Relaxed crystal structures

InTeSe (P21/c), relaxed in r2SCAN+rVV10:
{"group": "P2_1/c", "cell": {"a": 8.142, "b": 6.38, "c": 7.414, "beta": 107.22}, "sites": [["In", "4e", 0.1875, 0.159, 0.3659], ["Te", "4e", 0.357, 0.0284, 0.7305], ["Se", "4e", 0.0991, 0.6417, 0.6013]]}

BiInTe (P21/m), relaxed in r2SCAN+rVV10:
{"group": "P2_1/m", "cell": {"a": 5.151, "b": 4.42, "c": 9.217, "beta": 104.04}, "sites": [["Bi", "2e", 0.2003, 0.25, 0.0604], ["In", "2e", 0.002, 0.25, 0.3277], ["Te", "2e", 0.334, 0.25, 0.6306]]}

Te2Br2Cl2 (P1), relaxed in r2SCAN+rVV10:
{"group": "P1", "cell": {"a": 4.129, "b": 6.844, "c": 7.918, "alpha": 116.24, "beta": 94.49, "gamma": 106.04}, "sites": [["Te", "1a", 0, 0, 0], ["Te", "1a", 0.2599, 0.6293, 0.884], ["Br", "1a", -0.0332, 0.7199, 0.5963], ["Br", "1a", 0.666, 0.2623, 0.7664], ["Cl", "1a", 0.0988, 0.1418, 0.3407], ["Cl", "1a", 0.3771, 0.6455, 0.1906]]}

AlGeTe (R-3m), relaxed in vdW-DF-cx:
{"group": "R-3m", "cell": {"a": 4.058, "c": 35.275}, "sites": [["Al", "6c", 0, 0, 0.2482], ["Ge", "6c", 0, 0, 0.1784], ["Te", "6c", 0, 0, 0.3819]]}

Te2Br2Cl2 (P21/c), relaxed in r2SCAN+rVV10:
{"group": "P2_1/c", "cell": {"a": 4.217, "b": 5.822, "c": 14.859, "beta": 88.81}, "sites": [["Te", "4e", -0.0247, 0.0964, 0.1321], ["Br", "4e", 0.254, 0.2575, -0.0442], ["Cl", "4e", 0.2659, 0.4654, 0.2257]]}
